Relaxed structures from a DFT study of these cases:
- Nb in place of one Si atom in the top plane of the Si-terminated C54-TiSi2(111) surface; axes a < b < c
- Nb in place of one Si atom 0.6 Å below the Si-terminated C54-TiSi2(111) surface; axes a < b < c
- Nb in place of one Si atom 3.1 Å below the Si-terminated C54-TiSi2(111) surface; axes a < b < c
- Nb in place of one Si atom 4.4 Å below the Si-terminated C54-TiSi2(111) surface; axes a < b < c

They can include metastable forms, forms that only their symmetry keeps from distorting, and reference structures, such as a clean host or a free molecule. Many lattices were held, and may come from another functional. Learned potentials proposed many of the starting structures, and made any amorphous part.

A slab (1 Nb, 35 Si and 18 Ti atoms), relaxed in rev-vdW-DF2 with the first 15 atoms held:
54
Lattice="7.6399 0 0 -3.5942 8.9087 0 0 0 24.4" pbc="T T F"
Si 1.923 2.756 5.5
Si -1.822 5.725 5.5
Si 2.073 8.695 5.5
Si 4.988 2.775 6.434
Si 1.243 5.744 6.434
Si -2.502 8.714 6.434
Ti 3.425 0.784 6.756
Ti -0.319 3.754 6.756
Ti 3.576 6.724 6.756
Ti 6.49 0.804 7.689
Ti 2.746 3.773 7.689
Ti -0.999 6.743 7.689
Si 1.183 1.783 8.011
Si 5.079 4.752 8.011
Si 1.334 7.722 8.011
Si 4.26 1.83 8.925
Si 0.512 4.8 8.925
Si 4.408 7.77 8.931
Si -1.106 2.859 9.215
Si 2.791 5.825 9.211
Si -0.954 8.799 9.216
Si 1.953 2.851 10.144
Si -1.8 5.829 10.147
Si 2.1 8.795 10.139
Ti 0.389 0.872 10.502
Ti 4.28 3.831 10.504
Ti 0.542 6.801 10.505
Ti 3.438 0.904 11.432
Ti -0.307 3.878 11.425
Ti 3.584 6.84 11.417
Si 5.787 1.84 11.721
Si 2.037 4.806 11.721
Si -1.712 7.791 11.742
Si 1.239 1.929 12.698
Si 5.115 4.868 12.696
Si 1.389 7.868 12.693
Si 3.513 2.9 13.037
Si -0.251 5.889 13.01
Si 3.666 8.883 12.989
Si -1.053 2.959 13.745
Si 2.812 5.932 13.739
Si 2.706 0.002 13.775
Ti -2.467 6.904 14.302
Ti 5.055 0.963 14.378
Ti 1.288 3.954 14.378
Ti 0.523 1.051 15.147
Ti 4.396 3.992 15.128
Ti 0.665 7.017 15.121
Si -0.972 5.209 15.596
Si 3.008 8.076 15.56
Si 2.875 2.05 15.676
Si -1.041 2.846 16.11
Si 2.823 5.726 16.102
Nb -1.225 8.523 16.2

A slab (1 Nb, 35 Si and 18 Ti atoms), relaxed in rev-vdW-DF2 with the first 15 atoms held:
54
Lattice="7.6399 0 0 -3.5942 8.9087 0 0 0 24.4" pbc="T T F"
Si 1.923 2.756 5.5
Si -1.822 5.725 5.5
Si 2.073 8.695 5.5
Si 4.988 2.775 6.434
Si 1.243 5.744 6.434
Si -2.502 8.714 6.434
Ti 3.425 0.784 6.756
Ti -0.319 3.754 6.756
Ti 3.576 6.724 6.756
Ti 6.49 0.804 7.689
Ti 2.746 3.773 7.689
Ti -0.999 6.743 7.689
Si 1.183 1.783 8.011
Si 5.079 4.752 8.011
Si 1.334 7.722 8.011
Si 4.259 1.818 8.927
Si 0.506 4.795 8.93
Si 4.408 7.764 8.929
Si -1.109 2.859 9.206
Si 2.783 5.828 9.206
Si -0.955 8.79 9.23
Si 1.949 2.844 10.159
Si -1.82 5.861 10.169
Si 2.103 8.797 10.151
Ti 0.403 0.858 10.511
Ti 4.276 3.833 10.485
Ti 0.53 6.804 10.5
Ti 3.443 0.892 11.44
Ti -0.308 3.888 11.399
Ti 3.588 6.845 11.416
Si 5.8 1.873 11.696
Si 2.032 4.813 11.705
Si -1.703 7.805 11.84
Si 1.231 1.888 12.727
Si 5.112 4.867 12.672
Si 1.356 7.825 12.695
Si 3.49 2.935 12.962
Si -0.264 5.9 12.977
Si 3.666 8.863 13.004
Si 2.812 5.941 13.714
Si -0.999 2.998 13.819
Ti 5.046 1.022 14.142
Si -0.906 8.868 14.242
Ti 1.303 3.954 14.32
Ti -2.508 6.857 14.337
Ti 4.341 3.916 15.126
Ti 0.617 6.906 15.14
Ti 0.384 1.02 15.174
Si -0.988 4.956 15.463
Si 2.697 2.043 15.604
Si 2.905 8.021 15.641
Si 2.722 5.618 16.048
Si 6.297 2.575 16.229
Nb 4.623 0.67 16.568

A slab (1 Nb, 35 Si and 18 Ti atoms), relaxed in rev-vdW-DF2 with the first 15 atoms held:
54
Lattice="7.6399 0 0 -3.5942 8.9087 0 0 0 24.4" pbc="T T F"
Si 1.923 2.756 5.5
Si -1.822 5.725 5.5
Si 2.073 8.695 5.5
Si 4.988 2.775 6.434
Si 1.243 5.744 6.434
Si -2.502 8.714 6.434
Ti 3.425 0.784 6.756
Ti -0.319 3.754 6.756
Ti 3.576 6.724 6.756
Ti 6.49 0.804 7.689
Ti 2.746 3.773 7.689
Ti -0.999 6.743 7.689
Si 1.183 1.783 8.011
Si 5.079 4.752 8.011
Si 1.334 7.722 8.011
Si 4.261 1.825 8.93
Si 0.518 4.8 8.928
Si 4.405 7.766 8.927
Si -1.101 2.858 9.204
Si 2.792 5.833 9.208
Si -0.954 8.798 9.217
Si 1.94 2.853 10.144
Si -1.793 5.825 10.141
Si 2.09 8.803 10.137
Ti 0.381 0.849 10.52
Ti 4.281 3.845 10.496
Ti 0.543 6.799 10.523
Ti 3.453 0.885 11.438
Ti -0.303 3.888 11.399
Ti 3.579 6.846 11.41
Si 5.811 1.859 11.727
Si 2.037 4.824 11.74
Si -1.715 7.768 11.717
Si 1.229 1.91 12.699
Si 5.113 4.89 12.698
Si 1.37 7.833 12.765
Si 3.483 2.97 12.932
Si -0.245 5.877 13
Si 3.658 8.86 13.026
Si -1.013 2.994 13.805
Si 2.833 5.956 13.813
Si -0.969 8.877 13.751
Ti 4.927 1.078 14.192
Ti 1.321 3.915 14.319
Ti -2.487 6.884 14.414
Ti 0.533 1.039 15.142
Ti 4.372 3.931 15.109
Ti 0.616 6.809 15.171
Si 2.798 2.058 15.52
Si -0.922 4.821 15.504
Nb 2.732 8.199 15.502
Si 6.218 2.337 16.129
Si 2.851 5.66 16.15
Si -0.9 8.619 16.12

A slab (1 Nb, 35 Si and 18 Ti atoms), relaxed in rev-vdW-DF2 with the first 15 atoms held:
54
Lattice="7.6399 0 0 -3.5942 8.9087 0 0 0 24.4" pbc="T T F"
Si 1.923 2.756 5.5
Si -1.822 5.725 5.5
Si 2.073 8.695 5.5
Si 4.988 2.775 6.434
Si 1.243 5.744 6.434
Si -2.502 8.714 6.434
Ti 3.425 0.784 6.756
Ti -0.319 3.754 6.756
Ti 3.576 6.724 6.756
Ti 6.49 0.804 7.689
Ti 2.746 3.773 7.689
Ti -0.999 6.743 7.689
Si 1.183 1.783 8.011
Si 5.079 4.752 8.011
Si 1.334 7.722 8.011
Si 4.258 1.834 8.926
Si 0.508 4.785 8.928
Si 4.414 7.772 8.927
Si -1.101 2.847 9.233
Si 2.775 5.814 9.182
Si -0.948 8.799 9.224
Si -1.808 5.824 10.137
Si 1.967 2.88 10.151
Si 2.12 8.783 10.192
Ti 0.427 0.897 10.522
Ti 4.304 3.826 10.528
Ti 0.517 6.801 10.504
Ti 3.575 6.805 11.343
Ti 3.434 0.929 11.431
Ti -0.305 3.896 11.435
Si -1.729 7.763 11.723
Si 5.823 1.787 11.775
Si 2.043 4.829 11.763
Si 1.309 2.04 12.74
Si 5.185 4.89 12.715
Si 1.35 7.895 12.65
Si 3.574 2.964 13.018
Si -0.211 5.942 13.008
Nb 3.812 8.817 13.126
Si 2.936 6.055 13.726
Si 2.598 0.028 13.79
Si -0.905 2.831 13.789
Ti 5.007 0.952 14.4
Ti 1.367 4.068 14.402
Ti -2.374 6.873 14.505
Ti 4.468 4.077 15.137
Ti 0.71 7.059 15.135
Ti 0.598 1.148 15.333
Si 2.898 2.195 15.502
Si -0.824 5.15 15.567
Si 3.041 8.169 15.644
Si 2.868 5.798 16.092
Si -1.097 2.843 16.164
Si -0.829 8.778 16.168

A slab (1 Nb, 35 Si and 18 Ti atoms), relaxed in rev-vdW-DF2 with the first 15 atoms held:
54
Lattice="7.6399 0 0 -3.5942 8.9087 0 0 0 24.4" pbc="T T F"
Si 1.923 2.756 5.5
Si -1.822 5.725 5.5
Si 2.073 8.695 5.5
Si 4.988 2.775 6.434
Si 1.243 5.744 6.434
Si -2.502 8.714 6.434
Ti 3.425 0.784 6.756
Ti -0.319 3.754 6.756
Ti 3.576 6.724 6.756
Ti 6.49 0.804 7.689
Ti 2.746 3.773 7.689
Ti -0.999 6.743 7.689
Si 1.183 1.783 8.011
Si 5.079 4.752 8.011
Si 1.334 7.722 8.011
Si 4.238 1.82 8.918
Si 4.402 7.769 8.927
Si 0.525 4.787 8.989
Si -1.129 2.838 9.201
Si -0.969 8.804 9.209
Si 2.823 5.832 9.258
Si 1.921 2.834 10.147
Si -1.828 5.851 10.135
Si 2.095 8.835 10.132
Ti 0.381 0.845 10.521
Ti 4.285 3.814 10.49
Ti 0.489 6.884 10.469
Ti 3.434 0.92 11.426
Ti -0.405 3.828 11.414
Ti 3.664 6.938 11.438
Nb 1.936 4.961 11.717
Si 5.752 1.82 11.775
Si -1.66 7.798 11.787
Si 1.236 2.019 12.671
Si 5.076 4.934 12.704
Si 1.425 7.826 12.687
Si 7.279 0.005 13.031
Si 3.498 2.996 12.992
Si -0.245 5.882 12.99
Si 2.712 0.062 13.772
Si -1.045 2.97 13.794
Si 2.966 5.976 13.851
Ti 5.045 0.967 14.384
Ti 1.298 3.988 14.434
Ti -2.384 6.964 14.385
Ti 0.512 1.063 15.157
Ti 4.396 4.015 15.187
Ti 0.652 6.994 15.151
Si 2.822 2.119 15.501
Si -0.924 5.073 15.495
Si 2.989 8.028 15.489
Si -0.949 8.693 16.126
Si 6.497 2.724 16.153
Si 2.737 5.688 16.191

A slab (1 Nb, 35 Si and 18 Ti atoms), relaxed in rev-vdW-DF2 with the first 15 atoms held:
54
Lattice="7.6399 0 0 -3.5942 8.9087 0 0 0 24.4" pbc="T T F"
Si 1.923 2.756 5.5
Si -1.822 5.725 5.5
Si 2.073 8.695 5.5
Si 4.988 2.775 6.434
Si 1.243 5.744 6.434
Si -2.502 8.714 6.434
Ti 3.425 0.784 6.756
Ti -0.319 3.754 6.756
Ti 3.576 6.724 6.756
Ti 6.49 0.804 7.689
Ti 2.746 3.773 7.689
Ti -0.999 6.743 7.689
Si 1.183 1.783 8.011
Si 5.079 4.752 8.011
Si 1.334 7.722 8.011
Si 4.232 1.816 8.913
Si 0.521 4.82 8.94
Si 4.379 7.744 8.947
Si -1.087 2.845 9.21
Si -0.963 8.787 9.228
Si 2.775 5.751 9.364
Si 1.902 2.881 10.076
Si -1.788 5.877 10.143
Si 2.08 8.804 10.154
Ti 0.372 0.838 10.544
Ti 4.374 3.808 10.475
Ti 0.56 6.801 10.549
Ti 3.377 1.008 11.418
Ti -0.389 3.899 11.424
Ti 3.615 6.935 11.474
Si 5.791 1.822 11.767
Si -1.656 7.79 11.799
Nb 2.291 4.477 12.087
Si 5.081 5.009 12.728
Si 1.368 7.905 12.735
Si 1.184 2.043 12.756
Si -0.101 5.906 13.012
Si 7.246 0.012 13.072
Si 3.691 2.728 13.215
Si 2.677 0.13 13.78
Si -1.133 3.052 13.803
Si 2.902 6.122 13.933
Ti 5.044 0.991 14.474
Ti -2.405 7.045 14.463
Ti 1.23 4.011 14.619
Ti 0.48 1.128 15.175
Ti 4.319 4.122 15.175
Ti 0.623 7.044 15.214
Si -0.984 5.147 15.541
Si 2.971 8.093 15.593
Si 2.809 2.201 15.694
Si -0.941 8.785 16.144
Si 6.478 2.825 16.17
Si 2.735 5.779 16.284
